Relaxed surfaces of Hf3Ti3BBi2 (P-62m)

Miller indices refer to the conventional cell with roughly a = 7.2 Å, c = 3.8 Å. A slab's termination, or an adsorbate's site, needn't be the most stable one. Unless it was free, the lattice is the bulk crystal's, which may come from another functional.

A (10-10) slab (2 B, 4 Bi, 6 Hf and 6 Ti atoms), relaxed in RPBE:
18
Lattice="3.807 0 0 0 7.3489 0 0 0 25.9689" pbc="T T F"
Bi 1.903 3.573 7.391
Hf 0 5.988 7.718
Ti 1.903 0.762 8.502
Hf 0 2.734 9.716
B 0 0.053 9.793
Ti 1.903 5.772 9.811
Ti 1.903 0.811 11.156
Bi 1.903 3.668 11.92
Hf 0 6.036 12.084
Hf 0 2.361 13.885
Bi 1.903 7.342 14.049
Ti 1.903 4.486 14.813
Ti 1.903 2.097 16.158
B 0 3.727 16.176
Hf 0 6.408 16.253
Ti 1.903 4.436 17.467
Hf 0 2.314 18.251
Bi 1.903 7.247 18.578

A (10-10) slab with O added as an adsorbate (4 B, 8 Bi, 12 Hf, 1 O and 12 Ti atoms), relaxed in RPBE with the first 24 atoms held:
37
Lattice="-7.614 0 0 -3.807 -7.3489 0 0 0 25.9689" pbc="T T F"
Bi -9.517 -3.776 6.141
Bi -5.71 -3.776 6.141
Hf -7.614 -1.361 6.468
Hf -3.807 -1.361 6.468
Ti -9.517 -6.587 7.252
Ti -5.71 -6.587 7.252
B -7.614 -7.296 8.543
B -3.807 -7.296 8.543
Hf -7.614 -4.615 8.466
Hf -3.807 -4.615 8.466
Ti -5.71 -1.577 8.561
Ti -1.903 -1.577 8.561
Ti -9.517 -6.537 9.906
Ti -5.71 -6.537 9.906
Bi -9.517 -3.681 10.67
Bi -5.71 -3.681 10.67
Hf -7.614 -1.313 10.834
Hf -3.807 -1.313 10.834
Hf -7.614 -4.988 12.635
Hf -3.807 -4.988 12.635
Bi -5.71 -0.007 12.799
Bi -1.903 -0.007 12.799
Ti -5.71 -2.863 13.563
Ti -1.903 -2.863 13.563
Ti -5.711 -5.262 14.847
Ti -9.517 -5.217 14.968
B -7.598 -3.603 14.971
B -3.823 -3.603 14.971
Hf -7.605 -0.931 14.978
Hf -3.816 -0.93 14.978
Ti -5.71 -2.856 16.25
Ti -1.904 -2.895 16.23
Hf -7.398 -4.957 17.144
Hf -4.023 -4.957 17.144
Bi -9.517 -7.317 17.28
Bi -1.904 -0.168 17.325
O -5.71 -3.986 17.947

A (10-10) slab with O added as an adsorbate (4 B, 8 Bi, 12 Hf, 1 O and 12 Ti atoms), relaxed in RPBE with the first 24 atoms held:
37
Lattice="-7.614 0 0 -3.807 -7.3489 0 0 0 25.9689" pbc="T T F"
Bi -9.517 -3.776 6.141
Bi -5.71 -3.776 6.141
Hf -7.614 -1.361 6.468
Hf -3.807 -1.361 6.468
Ti -9.517 -6.587 7.252
Ti -5.71 -6.587 7.252
B -7.614 -7.296 8.543
B -3.807 -7.296 8.543
Hf -7.614 -4.615 8.466
Hf -3.807 -4.615 8.466
Ti -5.71 -1.577 8.561
Ti -1.903 -1.577 8.561
Ti -9.517 -6.537 9.906
Ti -5.71 -6.537 9.906
Bi -9.517 -3.681 10.67
Bi -5.71 -3.681 10.67
Hf -7.614 -1.313 10.834
Hf -3.807 -1.313 10.834
Hf -7.614 -4.988 12.635
Hf -3.807 -4.988 12.635
Bi -5.71 -0.007 12.799
Bi -1.903 -0.007 12.799
Ti -5.71 -2.863 13.563
Ti -1.903 -2.863 13.563
B -3.807 -3.703 14.753
Ti -9.526 -5.254 14.925
Ti -5.702 -5.254 14.925
Hf -3.807 -0.889 14.935
B -7.614 -3.529 14.958
Hf -7.614 -0.98 15.057
Ti -5.432 -2.904 16.376
Ti -2.182 -2.904 16.376
Hf -7.614 -4.984 16.949
Hf -3.807 -5.228 17.067
Bi -5.645 -0.118 17.323
Bi -1.969 -0.118 17.323
O -3.807 -3.315 17.574
